Relaxed structures from a DFT study of CoCp(CO)2 adsorbed on Si(100)-(2×1), with one H on each dimer atom

They can include metastable forms and reference structures, such as a clean host or a free molecule. Learned potentials proposed many of the starting structures, and made any amorphous part.

A slab (C7CoH29O2Si56), relaxed in r2SCAN+rVV10 with the first 32 atoms held:
95
Lattice="10.8715 0 0 0 10.8715 0 0 0 31" pbc="T T F"
H 0.806 0.806 5.006
H 6.239 0.804 5
H 1.912 1.912 5.006
H 7.35 1.914 5
H 3.524 3.524 5.006
H 8.957 3.522 5
H 4.63 4.63 5.006
H 10.068 4.632 5
H 0.804 6.239 5
H 6.242 6.242 5.006
H 7.348 7.348 5.006
H 1.914 7.35 5
H 3.522 8.957 5
H 8.959 8.959 5.006
H 4.632 10.068 5
H 10.066 10.066 5.006
Si 0 0 5.928
Si 5.436 0 5.928
Si 2.718 2.718 5.928
Si 8.154 2.718 5.928
Si 0 5.436 5.928
Si 5.436 5.436 5.928
Si 2.718 8.154 5.928
Si 8.154 8.154 5.928
Si 4.077 1.359 7.287
Si 9.513 1.359 7.287
Si 1.359 4.077 7.287
Si 6.795 4.077 7.287
Si 4.077 6.795 7.287
Si 9.513 6.795 7.287
Si 1.359 9.513 7.287
Si 6.795 9.513 7.287
Si 8.131 0.024 8.643
Si 5.459 2.696 8.643
Si 10.848 2.742 8.645
Si 8.178 5.413 8.645
Si 2.694 5.459 8.643
Si 0.023 8.13 8.643
Si 5.413 8.177 8.644
Si 2.74 10.85 8.644
Si 1.359 1.362 9.919
Si 4.075 4.077 9.916
Si 6.797 6.795 9.919
Si 9.512 9.513 9.915
Si 6.797 1.362 10.082
Si 9.516 4.081 10.088
Si 1.355 6.791 10.085
Si 4.075 9.512 10.083
Si 2.715 2.723 11.236
Si 5.434 5.436 11.23
Si 8.158 8.153 11.234
Si 0 10.87 11.23
Si 5.437 0.003 11.477
Si 8.157 2.721 11.485
Si 0 5.436 11.498
Si 2.714 8.15 11.481
Si 9.592 1.283 12.723
Si 4.004 1.435 12.717
Si 1.438 4.002 12.741
Si 6.718 4.157 12.724
Si 4.147 6.716 12.721
Si 9.438 6.877 12.736
Si 6.87 9.442 12.716
Si 1.279 9.584 12.721
Si 2.221 0.495 13.933
Si 0.522 2.194 13.939
Si 4.93 3.223 13.939
Si 7.631 5.962 13.934
Si 5.93 7.658 13.931
Si 8.657 10.367 13.939
Si 3.232 4.928 13.954
Si 10.363 8.668 13.953
H 2.597 0.12 15.33
H 0.159 2.536 15.345
H 5.309 2.836 15.332
H 7.98 5.607 15.339
H 5.557 8.032 15.329
H 8.271 10.748 15.331
H 2.882 5.306 15.353
H 10.739 8.315 15.352
H 8.26 2.864 15.615
O 10.864 5.417 15.71
C 10.303 4.877 16.562
C 8.254 2.88 16.695
H 9.758 1.303 17.221
H 6.72 4.451 17.151
C 9.048 2.047 17.544
C 7.432 3.726 17.508
Co 9.474 4.077 17.827
C 7.768 3.465 18.85
C 8.77 2.426 18.873
C 10.358 4.919 19.033
H 7.364 3.964 19.716
H 9.236 2.026 19.759
O 0.079 5.484 19.84

A slab (C7CoH29O2Si56), relaxed in r2SCAN+rVV10 with the first 32 atoms held:
95
Lattice="10.8715 0 0 0 10.8715 0 0 0 31" pbc="T T F"
H 0.806 0.806 5.006
H 6.239 0.804 5
H 1.912 1.912 5.006
H 7.35 1.914 5
H 3.524 3.524 5.006
H 8.957 3.522 5
H 4.63 4.63 5.006
H 10.068 4.632 5
H 0.804 6.239 5
H 6.242 6.242 5.006
H 7.348 7.348 5.006
H 1.914 7.35 5
H 3.522 8.957 5
H 8.959 8.959 5.006
H 4.632 10.068 5
H 10.066 10.066 5.006
Si 0 0 5.928
Si 5.436 0 5.928
Si 2.718 2.718 5.928
Si 8.154 2.718 5.928
Si 0 5.436 5.928
Si 5.436 5.436 5.928
Si 2.718 8.154 5.928
Si 8.154 8.154 5.928
Si 4.077 1.359 7.287
Si 9.513 1.359 7.287
Si 1.359 4.077 7.287
Si 6.795 4.077 7.287
Si 4.077 6.795 7.287
Si 9.513 6.795 7.287
Si 1.359 9.513 7.287
Si 6.795 9.513 7.287
Si 8.13 0.024 8.643
Si 5.459 2.695 8.643
Si 10.849 2.741 8.644
Si 8.177 5.413 8.644
Si 2.695 5.46 8.643
Si 0.024 8.13 8.643
Si 5.412 8.177 8.644
Si 2.741 10.848 8.644
Si 1.36 1.359 9.918
Si 4.077 4.077 9.915
Si 6.794 6.795 9.918
Si 9.512 9.512 9.916
Si 6.795 1.359 10.084
Si 9.513 4.077 10.085
Si 1.359 6.795 10.084
Si 4.077 9.512 10.085
Si 10.87 0 11.232
Si 2.72 2.719 11.232
Si 5.436 5.434 11.232
Si 8.153 8.155 11.232
Si 5.436 0 11.485
Si 8.154 2.718 11.484
Si 0.001 5.437 11.485
Si 2.718 8.153 11.486
Si 9.588 1.281 12.724
Si 4.003 1.438 12.724
Si 1.437 4 12.725
Si 6.717 4.152 12.724
Si 4.154 6.715 12.725
Si 9.436 6.872 12.723
Si 6.873 9.438 12.726
Si 1.28 9.589 12.725
Si 2.21 0.512 13.935
Si 0.506 2.211 13.941
Si 4.933 3.222 13.949
Si 3.228 4.923 13.946
Si 7.648 5.941 13.941
Si 5.948 7.644 13.937
Si 10.359 8.662 13.944
Si 8.659 10.368 13.949
H 2.595 0.13 15.323
H 0.131 2.586 15.338
H 5.315 2.846 15.341
H 2.845 5.301 15.34
H 8.023 5.565 15.337
H 5.566 8.025 15.328
H 10.736 8.276 15.337
H 8.285 10.751 15.342
H 2.758 8.148 15.615
C 2.785 8.218 16.691
H 1.286 9.803 17.146
H 4.389 6.777 17.263
C 2.011 9.087 17.501
C 3.643 7.497 17.564
C 3.951 0.35 17.734
O 3.912 1.499 17.689
C 5.72 9.482 17.719
O 6.87 9.462 17.667
Co 4.007 9.508 17.793
C 3.348 7.872 18.922
C 2.344 8.854 18.882
H 1.918 9.372 19.727
H 3.839 7.491 19.802

A slab (C7CoH29O2Si56), relaxed in r2SCAN+rVV10 with the first 32 atoms held:
95
Lattice="10.8715 0 0 0 10.8715 0 0 0 31" pbc="T T F"
H 0.806 0.806 5.006
H 6.239 0.804 5
H 1.912 1.912 5.006
H 7.35 1.914 5
H 3.524 3.524 5.006
H 8.957 3.522 5
H 4.63 4.63 5.006
H 10.068 4.632 5
H 0.804 6.239 5
H 6.242 6.242 5.006
H 7.348 7.348 5.006
H 1.914 7.35 5
H 3.522 8.957 5
H 8.959 8.959 5.006
H 4.632 10.068 5
H 10.066 10.066 5.006
Si 0 0 5.928
Si 5.436 0 5.928
Si 2.718 2.718 5.928
Si 8.154 2.718 5.928
Si 0 5.436 5.928
Si 5.436 5.436 5.928
Si 2.718 8.154 5.928
Si 8.154 8.154 5.928
Si 4.077 1.359 7.287
Si 9.513 1.359 7.287
Si 1.359 4.077 7.287
Si 6.795 4.077 7.287
Si 4.077 6.795 7.287
Si 9.513 6.795 7.287
Si 1.359 9.513 7.287
Si 6.795 9.513 7.287
Si 8.13 0.022 8.643
Si 5.459 2.695 8.644
Si 10.848 2.743 8.643
Si 8.178 5.413 8.644
Si 2.693 5.459 8.643
Si 0.024 8.13 8.644
Si 5.414 8.177 8.643
Si 2.742 10.849 8.644
Si 1.359 1.362 9.915
Si 4.074 4.077 9.916
Si 6.796 6.796 9.918
Si 9.512 9.512 9.918
Si 6.795 1.357 10.084
Si 9.514 4.077 10.085
Si 1.359 6.794 10.085
Si 4.079 9.513 10.084
Si 10.87 0.005 11.227
Si 2.718 2.718 11.236
Si 5.432 5.438 11.228
Si 8.154 8.153 11.237
Si 8.154 2.716 11.483
Si 0 5.436 11.489
Si 2.72 8.153 11.483
Si 5.438 10.87 11.487
Si 9.588 1.281 12.726
Si 4.001 1.434 12.727
Si 1.437 3.999 12.732
Si 6.715 4.154 12.714
Si 4.156 6.719 12.727
Si 9.436 6.871 12.732
Si 6.873 9.434 12.73
Si 1.283 9.593 12.712
Si 2.211 0.503 13.942
Si 0.508 2.205 13.946
Si 4.933 3.225 13.942
Si 3.231 4.928 13.946
Si 7.64 5.937 13.94
Si 10.37 8.669 13.937
Si 8.662 10.364 13.95
Si 5.944 7.646 13.951
H 2.585 0.119 15.336
H 0.131 2.576 15.343
H 5.317 2.85 15.336
H 2.86 5.303 15.343
H 8.008 5.531 15.326
H 5.565 8.022 15.345
H 10.773 8.303 15.323
H 8.286 10.742 15.344
H 10.725 5.52 15.53
C 10.786 5.526 16.608
H 1.428 7.105 17.034
H 9.25 4.028 17.218
C 0.742 6.357 17.402
C 10.01 4.74 17.502
O 6.779 6.654 17.948
C 7.93 6.684 17.925
Co 9.644 6.729 17.879
C 9.678 8.443 17.925
O 9.702 9.594 17.946
C 0.525 6.037 18.79
C 10.411 5.039 18.851
H 1.014 6.51 19.627
H 9.998 4.597 19.743

A slab (C7CoH29O2Si56), relaxed in r2SCAN+rVV10 with the first 32 atoms held:
95
Lattice="10.8715 0 0 0 10.8715 0 0 0 31" pbc="T T F"
H 0.806 0.806 5.006
H 6.239 0.804 5
H 1.912 1.912 5.006
H 7.35 1.914 5
H 3.524 3.524 5.006
H 8.957 3.522 5
H 4.63 4.63 5.006
H 10.068 4.632 5
H 0.804 6.239 5
H 6.242 6.242 5.006
H 7.348 7.348 5.006
H 1.914 7.35 5
H 3.522 8.957 5
H 8.959 8.959 5.006
H 4.632 10.068 5
H 10.066 10.066 5.006
Si 0 0 5.928
Si 5.436 0 5.928
Si 2.718 2.718 5.928
Si 8.154 2.718 5.928
Si 0 5.436 5.928
Si 5.436 5.436 5.928
Si 2.718 8.154 5.928
Si 8.154 8.154 5.928
Si 4.077 1.359 7.287
Si 9.513 1.359 7.287
Si 1.359 4.077 7.287
Si 6.795 4.077 7.287
Si 4.077 6.795 7.287
Si 9.513 6.795 7.287
Si 1.359 9.513 7.287
Si 6.795 9.513 7.287
Si 8.131 0.025 8.643
Si 5.459 2.697 8.644
Si 10.847 2.741 8.644
Si 8.175 5.413 8.644
Si 2.696 5.46 8.644
Si 0.026 8.131 8.643
Si 5.412 8.176 8.644
Si 2.741 10.847 8.643
Si 1.359 1.358 9.915
Si 4.079 4.08 9.92
Si 6.793 6.793 9.92
Si 9.516 9.514 9.913
Si 6.795 1.362 10.084
Si 9.511 4.077 10.084
Si 1.363 6.797 10.085
Si 4.077 9.511 10.086
Si 0.001 0 11.233
Si 2.718 2.717 11.226
Si 5.437 5.435 11.245
Si 8.158 8.155 11.224
Si 5.434 0.002 11.481
Si 8.151 2.721 11.488
Si 0.001 5.438 11.48
Si 2.721 8.153 11.493
Si 9.588 1.284 12.723
Si 4 1.439 12.721
Si 1.436 4.001 12.714
Si 6.718 4.153 12.74
Si 4.156 6.717 12.742
Si 9.437 6.872 12.717
Si 6.875 9.438 12.711
Si 1.283 9.591 12.731
Si 2.208 0.517 13.941
Si 0.505 2.218 13.938
Si 3.219 4.917 13.948
Si 5.963 7.651 13.94
Si 10.359 8.662 13.94
Si 8.658 10.366 13.939
Si 4.927 3.218 13.956
Si 7.66 5.943 13.95
H 2.58 0.154 15.34
H 0.131 2.599 15.333
H 5.295 2.814 15.343
H 2.805 5.282 15.336
H 8.06 5.579 15.339
H 5.613 8.06 15.331
H 10.727 8.286 15.337
H 8.275 10.739 15.334
H 3.02 7.899 15.565
C 2.87 8.187 16.595
O 5.446 5.423 16.756
H 4.445 9.756 16.899
H 1.145 6.9 17.218
C 4.783 6.176 17.324
C 3.629 9.177 17.3
C 1.872 7.655 17.467
Co 3.803 7.287 18.181
C 3.142 9.212 18.619
C 2.058 8.265 18.726
H 3.52 9.821 19.424
H 1.498 8.055 19.624
C 4.355 6.702 19.698
O 4.725 6.31 20.713

A slab (C7CoH29O2Si56), relaxed in r2SCAN+rVV10 with the first 32 atoms held:
95
Lattice="10.8715 0 0 0 10.8715 0 0 0 31" pbc="T T F"
H 0.806 0.806 5.006
H 6.239 0.804 5
H 1.912 1.912 5.006
H 7.35 1.914 5
H 3.524 3.524 5.006
H 8.957 3.522 5
H 4.63 4.63 5.006
H 10.068 4.632 5
H 0.804 6.239 5
H 6.242 6.242 5.006
H 7.348 7.348 5.006
H 1.914 7.35 5
H 3.522 8.957 5
H 8.959 8.959 5.006
H 4.632 10.068 5
H 10.066 10.066 5.006
Si 0 0 5.928
Si 5.436 0 5.928
Si 2.718 2.718 5.928
Si 8.154 2.718 5.928
Si 0 5.436 5.928
Si 5.436 5.436 5.928
Si 2.718 8.154 5.928
Si 8.154 8.154 5.928
Si 4.077 1.359 7.287
Si 9.513 1.359 7.287
Si 1.359 4.077 7.287
Si 6.795 4.077 7.287
Si 4.077 6.795 7.287
Si 9.513 6.795 7.287
Si 1.359 9.513 7.287
Si 6.795 9.513 7.287
Si 8.131 0.021 8.642
Si 5.458 2.692 8.644
Si 10.866 2.735 8.641
Si 8.161 5.42 8.64
Si 2.692 5.461 8.645
Si 0.025 8.129 8.642
Si 5.416 8.169 8.647
Si 2.738 10.861 8.648
Si 4.073 4.073 9.917
Si 6.775 6.78 9.948
Si 9.512 9.508 9.914
Si 1.381 1.378 9.953
Si 9.515 4.079 10.039
Si 6.793 1.354 10.081
Si 1.359 6.798 10.087
Si 4.076 9.514 10.067
Si 8.15 8.152 11.236
Si 0.007 10.864 11.225
Si 2.739 2.756 11.291
Si 5.408 5.404 11.269
Si 8.19 2.712 11.438
Si 10.84 5.434 11.452
Si 2.731 8.163 11.477
Si 5.43 10.859 11.478
Si 9.595 1.275 12.704
Si 4.011 1.421 12.749
Si 1.379 4.027 12.726
Si 6.784 4.144 12.688
Si 4.14 6.72 12.739
Si 9.438 6.874 12.725
Si 6.867 9.43 12.73
Si 1.289 9.591 12.723
Si 7.66 5.938 13.949
Si 10.37 8.664 13.941
Si 8.664 10.365 13.932
Si 2.192 0.515 13.958
Si 0.482 2.216 13.953
Si 5.433 2.793 14.037
Si 5.947 7.635 13.952
Si 2.712 5.412 14.087
H 1.792 6.383 14.738
H 6.309 1.908 14.861
O 4.654 3.737 15.174
H 2.55 0.104 15.349
H 0.042 2.548 15.336
H 8.034 5.546 15.339
H 5.58 8.011 15.35
H 10.739 8.293 15.339
H 8.297 10.752 15.328
C 3.449 4.292 15.429
C 1.184 4.821 16.712
O 0.17 5.369 16.696
H 4.037 1.477 16.755
Co 2.615 3.885 16.944
C 3.562 2.13 17.471
H 1.474 1.345 17.564
C 2.21 2.061 17.894
H 5.191 3.576 17.968
C 4.177 3.242 18.122
C 1.992 3.133 18.806
C 3.208 3.86 18.953
H 1.05 3.382 19.27
H 3.353 4.738 19.561

The free adsorbate (C7CoH5O2), relaxed in r2SCAN+rVV10:
15
C7CoH5O2
Co 0.504 0.481 -0.029
C 0.078 -1.547 -0.321
C -0.198 -1.175 1.009
C -1.197 -0.134 0.992
C -1.535 0.135 -0.349
C -0.716 -0.708 -1.165
H 0.784 -2.294 -0.647
H 0.264 -1.581 1.895
H -1.599 0.361 1.862
H -2.244 0.866 -0.7
H -0.709 -0.72 -2.244
C 1.377 1.336 1.174
O 1.959 1.911 1.983
C 1.337 1.269 -1.302
O 1.895 1.799 -2.158
